Hexagonal MgHgPbSe3 from first principles

This crystal was derived from CaHgGeSe3 (P-6; itself a randomly generated crystal) by replacing Ge by Pb, then replacing Ca by Mg.

How was it computed?
We optimised the atoms and lattice with plane-wave PBE in VASP, keeping the symmetry.

Computing times, on virtual CPUs of a shared server
Method | k-points | One run
PBE (VASP) | 6×6×8 | 87 s on 1 CPU
One run is the wall time to compute the 6-atom cell from scratch, at fixed geometry with those k-points, plus any analysis of its bands, orbitals and charges, which differs between methods.

The cell's proportions changed by 23% as it relaxed. A machine-learned potential finds that this structure, once disturbed, distorts and gains at least 262 meV per atom. The density of states is a broadened average over interpolated bands, and can be 20% or more from the value at the Fermi level itself.

Where are the atoms?
data_MgHgPbSe3
_symmetry_space_group_name_H-M 'P-6'
_symmetry_Int_Tables_number 174
_cell_length_a 7.293
_cell_length_b 7.293
_cell_length_c 3.573
_cell_angle_alpha 90
_cell_angle_beta 90
_cell_angle_gamma 120
loop_
_atom_site_label
_atom_site_fract_x
_atom_site_fract_y
_atom_site_fract_z
Mg1 0 0 0.5
Pb1 0.6667 0.3333 0
Se1 0.0622 0.3175 0
Hg1 0.3333 0.6667 0.5

What does the calculation predict?
Property | PBE
Formation energy (eV/atom) | −0.320
Volume per atom (Å³) | 27.43
Density of states at E_F (states/eV per atom) | 0.56

It has no band gap in PBE, and the states at the Fermi level are mainly Se p. The machine-learned potential SevenNet-0 has no result, as it relaxes the crystal to another structure.